Relaxed structures: P-3m1 La2O3(0001) on P4mm BaTiO3(100)

6 cells of La2O3(0001) on 5 of BaTiO3(100), with [11-20] along [001]; the film is strained by +2.9% and −2.5% in the plane and +0.0% along its normal. The learned potential PET-MAD placed the film on the substrate, for up to three pairs of terminations. DFT then relaxed up to 6 Å on each side of the interface, with the rest of the substrate held and the rest of the film rigid, and the same atoms of each slab alone.

The interface (25 Ba, 36 La, 129 O and 25 Ti atoms), relaxed in r2SCAN+rVV10:
215
Lattice="0 4.0379 0 -19.8808 0 0 0 0 50.4" pbc="T T F"
Ba -19.871 0.02 7.004
Ba -15.895 0.02 7.004
Ba -11.919 0.02 7.004
Ba -7.943 0.02 7.004
Ba -3.966 0.02 7.004
O -17.9 1.968 6.959
O -13.924 1.968 6.959
O -9.947 1.968 6.959
O -5.971 1.968 6.959
O -1.995 1.968 6.959
O -15.913 1.98 8.87
O -11.937 1.98 8.87
O -7.961 1.98 8.87
O -3.985 1.98 8.87
O -0.009 1.98 8.87
Ti -17.877 2.074 8.852
Ti -13.901 2.074 8.852
Ti -9.925 2.074 8.852
Ti -5.949 2.074 8.852
Ti -1.972 2.074 8.852
O -17.895 3.969 8.862
O -13.919 3.969 8.862
O -9.943 3.969 8.862
O -5.966 3.969 8.862
O -1.99 3.969 8.862
Ba -19.877 0.014 10.909
Ba -15.901 0.014 10.909
Ba -11.925 0.014 10.909
Ba -7.949 0.014 10.909
Ba -3.973 0.014 10.909
O -17.895 1.972 10.899
O -13.919 1.972 10.899
O -9.943 1.972 10.899
O -5.966 1.972 10.899
O -1.99 1.972 10.899
O -15.905 1.974 12.87
O -11.928 1.974 12.87
O -7.952 1.974 12.87
O -3.976 1.974 12.87
O 0 1.974 12.87
Ti -17.893 2.087 12.87
Ti -13.917 2.087 12.87
Ti -9.94 2.087 12.87
Ti -5.964 2.087 12.87
Ti -1.988 2.087 12.87
O -17.893 3.953 12.87
O -13.917 3.953 12.87
O -9.94 3.953 12.87
O -5.964 3.953 12.87
O -1.988 3.953 12.87
Ba -15.905 0.013 14.858
Ba -11.928 0.013 14.858
Ba -7.952 0.013 14.858
Ba -3.976 0.013 14.858
Ba 0 0.013 14.858
O -17.893 1.974 14.858
O -13.917 1.974 14.858
O -9.94 1.974 14.858
O -5.964 1.974 14.858
O -1.988 1.974 14.858
O -15.905 1.974 16.846
O -11.928 1.974 16.846
O -7.952 1.974 16.846
O -3.976 1.974 16.846
O 0 1.974 16.846
Ti -17.893 2.087 16.846
Ti -13.917 2.087 16.846
Ti -9.94 2.087 16.846
Ti -5.964 2.087 16.846
Ti -1.988 2.087 16.846
O -17.893 3.953 16.846
O -13.917 3.953 16.846
O -9.94 3.953 16.846
O -5.964 3.953 16.846
O -1.988 3.953 16.846
Ba -15.905 0.013 18.834
Ba -11.928 0.013 18.834
Ba -7.952 0.013 18.834
Ba -3.976 0.013 18.834
Ba 0 0.013 18.834
O -17.893 1.974 18.834
O -13.917 1.974 18.834
O -9.94 1.974 18.834
O -5.964 1.974 18.834
O -1.988 1.974 18.834
O -19.861 1.976 20.83
O -15.836 1.975 20.792
O -11.883 1.978 20.821
O -7.906 1.966 20.84
O -3.983 1.957 20.824
Ti -17.939 2.093 20.822
Ti -13.983 2.096 20.813
Ti -10 2.101 20.82
Ti -5.999 2.093 20.823
Ti -2.063 2.092 20.837
O -17.867 3.948 20.795
O -2.02 3.937 20.824
O -13.892 3.955 20.827
O -9.921 3.958 20.824
O -5.957 3.937 20.861
O -17.739 1.961 22.719
Ba -0.018 4.037 22.747
Ba -15.908 0.012 22.842
Ba -11.97 0.03 22.796
Ba -7.986 0.011 22.798
O -13.906 1.986 22.836
O -9.945 2.014 22.809
O -2.065 1.953 22.795
Ba -4.02 0.005 22.906
O -5.943 1.964 22.899
O -19.754 1.97 24.502
O -7.976 1.944 24.747
Ti -17.935 2.053 24.741
O -17.905 3.951 24.739
O -11.875 1.978 24.843
Ti -14.003 2.109 24.823
Ti -10.058 2.106 24.796
Ti -2.099 2.087 24.785
O -1.869 3.924 24.766
O -13.82 3.971 24.832
Ti -6.093 2.047 24.87
O -9.986 4.037 24.882
O -15.835 1.97 24.964
O -3.957 1.97 24.982
O -6.061 3.922 25.041
O -1.289 1.925 26.495
La -19.756 3.969 26.522
O -18.159 1.938 26.622
La -8.373 0.164 26.75
O -13.614 1.992 26.733
O -9.753 2.104 26.71
La -12.251 0.041 26.845
O -6.36 1.874 26.809
La -15.945 1.843 27.613
La -5.282 3.88 27.569
O -3.163 3.878 27.842
La -2.255 1.855 28.462
O -15.12 3.877 28.56
O -11.458 0.661 28.859
O -0.601 3.931 28.877
O -7.592 3.926 29.018
O -4.598 1.839 29.267
O -17.399 1.781 29.52
La -6.655 1.801 30.534
La -9.89 3.831 30.491
La -13.085 1.653 30.616
La -19.529 1.753 30.555
La -16.454 3.792 30.642
La -3.394 3.823 30.759
O -2.178 1.799 31.131
O -8.947 1.775 31.176
O -15.212 1.759 31.286
O -12.139 3.673 31.323
O -5.559 3.819 31.326
O -18.703 3.787 31.366
O -19.757 1.757 33.076
O -13.13 1.757 33.076
O -6.503 1.757 33.076
O -16.444 3.776 33.076
O -9.817 3.776 33.076
O -3.19 3.776 33.076
La -15.4 1.757 33.731
La -8.773 1.757 33.731
La -2.147 1.757 33.731
La -18.714 3.776 33.731
La -12.087 3.776 33.731
La -5.46 3.776 33.731
O -17.568 1.756 35.225
O -10.941 1.756 35.225
O -4.315 1.756 35.225
O -14.255 3.774 35.225
O -7.628 3.774 35.225
O -1.001 3.774 35.225
La -19.735 1.758 36.721
La -13.108 1.758 36.721
La -6.481 1.758 36.721
La -16.421 3.777 36.721
La -9.794 3.777 36.721
La -3.167 3.777 36.721
O -15.379 1.756 37.378
O -8.752 1.756 37.378
O -2.125 1.756 37.378
O -18.693 3.776 37.378
O -12.066 3.776 37.378
O -5.439 3.776 37.378
O -19.717 1.758 39.14
O -13.09 1.758 39.14
O -6.463 1.758 39.14
O -16.404 3.777 39.14
O -9.777 3.777 39.14
O -3.15 3.777 39.14
La -15.363 1.756 39.81
La -8.736 1.756 39.81
La -2.109 1.756 39.81
La -18.677 3.775 39.81
La -12.05 3.775 39.81
La -5.423 3.775 39.81
O -17.485 1.761 41.307
O -10.858 1.761 41.307
O -4.231 1.761 41.307
O -14.171 3.78 41.307
O -7.544 3.78 41.307
O -0.917 3.78 41.307
La -19.541 1.756 42.855
La -12.914 1.756 42.855
La -6.287 1.756 42.855
La -16.227 3.775 42.855
La -9.6 3.775 42.855
La -2.973 3.775 42.855
O -15.184 1.755 43.475
O -8.557 1.755 43.475
O -1.93 1.755 43.475
O -18.497 3.774 43.475
O -11.87 3.774 43.475
O -5.243 3.774 43.475

The strained slab of P-3m1 La2O3(0001) alone (36 La and 54 O atoms), relaxed in r2SCAN+rVV10:
90
Lattice="0 4.0379 0 -19.8808 0 0 0 0 30.24" pbc="T T F"
O -13.306 1.755 6.918
O -6.679 1.754 6.918
O -0.052 1.757 6.917
O -16.619 3.776 6.918
O -9.992 3.773 6.918
O -3.365 3.774 6.918
La -15.566 1.753 7.521
La -8.939 1.752 7.52
La -2.312 1.753 7.52
La -18.879 3.775 7.52
La -12.252 3.771 7.52
La -5.625 3.77 7.52
O -17.655 1.76 9.036
O -11.028 1.758 9.036
O -4.402 1.758 9.036
O -14.342 3.778 9.036
O -7.715 3.777 9.036
O -1.088 3.778 9.036
La -19.786 1.756 10.526
La -13.159 1.754 10.526
La -6.532 1.754 10.526
La -16.473 3.773 10.525
La -9.846 3.773 10.525
La -3.219 3.774 10.525
O -15.424 1.755 11.181
O -8.797 1.755 11.181
O -2.17 1.756 11.18
O -18.738 3.775 11.181
O -12.111 3.774 11.181
O -5.484 3.774 11.18
O -19.76 1.755 12.967
O -13.133 1.755 12.967
O -6.506 1.755 12.967
O -16.447 3.774 12.967
O -9.82 3.774 12.967
O -3.193 3.774 12.967
La -15.403 1.755 13.622
La -8.777 1.755 13.622
La -2.15 1.755 13.622
La -18.717 3.774 13.622
La -12.09 3.774 13.622
La -5.463 3.774 13.622
O -17.572 1.754 15.116
O -10.945 1.754 15.116
O -4.318 1.754 15.116
O -14.258 3.773 15.116
O -7.631 3.773 15.116
O -1.004 3.773 15.116
La -19.738 1.756 16.611
La -13.111 1.756 16.611
La -6.484 1.756 16.611
La -16.424 3.775 16.611
La -9.797 3.775 16.611
La -3.171 3.775 16.611
O -15.382 1.755 17.268
O -8.755 1.755 17.268
O -2.128 1.755 17.268
O -18.696 3.774 17.268
O -12.069 3.774 17.268
O -5.442 3.774 17.268
O -19.72 1.756 19.03
O -13.093 1.756 19.03
O -6.466 1.756 19.03
O -16.407 3.775 19.03
O -9.78 3.775 19.03
O -3.153 3.775 19.03
La -15.366 1.755 19.7
La -8.739 1.755 19.7
La -2.112 1.755 19.7
La -18.68 3.773 19.7
La -12.053 3.773 19.7
La -5.426 3.773 19.7
O -17.488 1.76 21.198
O -10.861 1.76 21.198
O -4.234 1.76 21.198
O -14.174 3.779 21.198
O -7.547 3.779 21.198
O -0.92 3.779 21.198
La -19.544 1.754 22.746
La -12.917 1.754 22.746
La -6.29 1.754 22.746
La -16.23 3.773 22.746
La -9.603 3.773 22.746
La -2.976 3.773 22.746
O -15.187 1.754 23.365
O -8.56 1.754 23.365
O -1.933 1.754 23.365
O -18.5 3.773 23.365
O -11.873 3.773 23.365
O -5.246 3.773 23.365

The interface (25 Ba, 36 La, 129 O and 25 Ti atoms), relaxed in r2SCAN+rVV10:
215
Lattice="0 4.0379 0 -19.8808 0 0 0 0 50.4" pbc="T T F"
O -19.785 1.929 6.711
O -15.808 1.929 6.711
O -11.832 1.929 6.711
O -7.856 1.929 6.711
O -3.88 1.929 6.711
O -17.846 3.887 6.733
O -13.87 3.887 6.733
O -9.893 3.887 6.733
O -5.917 3.887 6.733
O -1.941 3.887 6.733
Ti -17.969 2.096 6.843
Ti -13.993 2.096 6.843
Ti -10.016 2.096 6.843
Ti -6.04 2.096 6.843
Ti -2.064 2.096 6.843
Ba -15.923 0.009 8.644
Ba -11.947 0.009 8.644
Ba -7.971 0.009 8.644
Ba -3.995 0.009 8.644
Ba -0.019 0.009 8.644
O -17.87 1.966 8.723
O -13.894 1.966 8.723
O -9.918 1.966 8.723
O -5.942 1.966 8.723
O -1.966 1.966 8.723
O -19.833 1.962 10.711
O -15.857 1.962 10.711
O -11.88 1.962 10.711
O -7.904 1.962 10.711
O -3.928 1.962 10.711
Ti -17.962 2.101 10.728
Ti -13.986 2.101 10.728
Ti -10.009 2.101 10.728
Ti -6.033 2.101 10.728
Ti -2.057 2.101 10.728
O -17.873 3.935 10.713
O -13.897 3.935 10.713
O -9.921 3.935 10.713
O -5.945 3.935 10.713
O -1.969 3.935 10.713
Ba -15.905 0.013 12.696
Ba -11.928 0.013 12.696
Ba -7.952 0.013 12.696
Ba -3.976 0.013 12.696
Ba 0 0.013 12.696
O -17.893 1.974 12.696
O -13.917 1.974 12.696
O -9.94 1.974 12.696
O -5.964 1.974 12.696
O -1.988 1.974 12.696
O -15.905 1.974 14.684
O -11.928 1.974 14.684
O -7.952 1.974 14.684
O -3.976 1.974 14.684
O 0 1.974 14.684
Ti -17.893 2.087 14.684
Ti -13.917 2.087 14.684
Ti -9.94 2.087 14.684
Ti -5.964 2.087 14.684
Ti -1.988 2.087 14.684
O -17.893 3.953 14.684
O -13.917 3.953 14.684
O -9.94 3.953 14.684
O -5.964 3.953 14.684
O -1.988 3.953 14.684
Ba -15.905 0.013 16.673
Ba -11.928 0.013 16.673
Ba -7.952 0.013 16.673
Ba -3.976 0.013 16.673
Ba 0 0.013 16.673
O -17.893 1.974 16.673
O -13.917 1.974 16.673
O -9.94 1.974 16.673
O -5.964 1.974 16.673
O -1.988 1.974 16.673
O -15.905 1.974 18.661
O -11.928 1.974 18.661
O -7.952 1.974 18.661
O -3.976 1.974 18.661
O 0 1.974 18.661
Ti -17.893 2.087 18.661
Ti -13.917 2.087 18.661
Ti -9.94 2.087 18.661
Ti -5.964 2.087 18.661
Ti -1.988 2.087 18.661
O -17.893 3.953 18.661
O -13.917 3.953 18.661
O -9.94 3.953 18.661
O -5.964 3.953 18.661
O -1.988 3.953 18.661
Ba -11.905 0.005 20.628
Ba -7.947 0.013 20.62
Ba -3.976 0.008 20.619
O -17.87 2.01 20.637
O -9.96 1.98 20.633
O -5.97 1.973 20.623
O -1.98 1.96 20.627
Ba -15.934 4.037 20.632
Ba -0.008 4.037 20.627
O -13.912 1.964 20.682
O -11.943 1.97 22.649
O -7.978 1.991 22.634
Ti -13.923 2.058 22.629
O -1.994 3.946 22.641
O -9.936 3.98 22.643
O -5.96 3.972 22.636
O -17.898 0.05 22.651
Ti -17.923 1.944 22.693
O -19.849 2.003 22.659
O -15.858 1.992 22.657
O -3.979 1.972 22.658
Ti -9.932 2.071 22.68
Ti -5.964 2.078 22.671
Ti -2.012 2.07 22.679
O -13.911 3.939 22.679
Ba -11.932 0.037 24.475
O -1.961 1.893 24.54
O -6.006 1.985 24.541
Ba -15.883 3.999 24.487
Ba -7.965 3.981 24.506
Ba 0.001 3.995 24.543
Ba -3.998 0.085 24.56
O -9.971 2.028 24.606
O -17.835 2.118 24.592
O -13.901 1.882 24.779
O -18.614 0.721 27.107
O -11.698 0.725 27.081
O -15.246 3.444 27.091
O -8.275 3.122 27.161
O -4.998 0.909 27.3
La -14.022 1.445 27.346
O -1.883 3.145 27.289
La -10.579 2.702 27.588
La -17.487 2.751 27.599
La -7.271 1.11 27.882
La -0.87 1.104 27.897
La -4.053 2.948 28.03
O -9.411 1.176 29.236
O -16.23 1.388 29.21
O -12.773 2.672 29.159
O -19.446 2.811 29.297
O -2.863 1.058 29.417
O -6.176 2.953 29.353
La -11.673 1.008 30.7
La -14.936 2.97 30.683
La -18.199 1.042 30.774
La -8.358 3.018 30.799
La -1.646 3.006 30.841
La -5.009 0.992 30.857
O -13.908 0.974 31.399
O -7.28 1.003 31.447
O -10.606 3.013 31.404
O -0.617 0.981 31.46
O -3.95 3.014 31.455
O -17.184 3.052 31.454
O -18.232 0.996 33.226
O -11.605 0.996 33.226
O -4.978 0.996 33.226
O -14.918 3.015 33.226
O -8.291 3.015 33.226
O -1.665 3.015 33.226
La -13.875 0.997 33.882
La -7.248 0.997 33.882
La -0.621 0.997 33.882
La -17.189 3.016 33.882
La -10.562 3.016 33.882
La -3.935 3.016 33.882
O -16.043 0.995 35.375
O -9.416 0.995 35.375
O -2.789 0.995 35.375
O -19.357 3.014 35.375
O -12.73 3.014 35.375
O -6.103 3.014 35.375
La -18.209 0.997 36.871
La -11.583 0.997 36.871
La -4.956 0.997 36.871
La -14.896 3.016 36.871
La -8.269 3.016 36.871
La -1.642 3.016 36.871
O -13.854 0.996 37.528
O -7.227 0.996 37.528
O -0.6 0.996 37.528
O -17.167 3.015 37.528
O -10.54 3.015 37.528
O -3.913 3.015 37.528
O -18.192 0.997 39.29
O -11.565 0.997 39.29
O -4.938 0.997 39.29
O -14.878 3.016 39.29
O -8.252 3.016 39.29
O -1.625 3.016 39.29
La -13.838 0.996 39.96
La -7.211 0.996 39.96
La -0.584 0.996 39.96
La -17.151 3.015 39.96
La -10.525 3.015 39.96
La -3.898 3.015 39.96
O -15.959 1.001 41.457
O -9.332 1.001 41.457
O -2.705 1.001 41.457
O -19.273 3.02 41.457
O -12.646 3.02 41.457
O -6.019 3.02 41.457
La -18.015 0.996 43.005
La -11.389 0.996 43.005
La -4.761 0.996 43.005
La -14.702 3.014 43.005
La -8.075 3.014 43.005
La -1.448 3.014 43.005
O -13.658 0.995 43.625
O -7.031 0.995 43.625
O -0.405 0.995 43.625
O -16.972 3.014 43.625
O -10.345 3.014 43.625
O -3.718 3.014 43.625
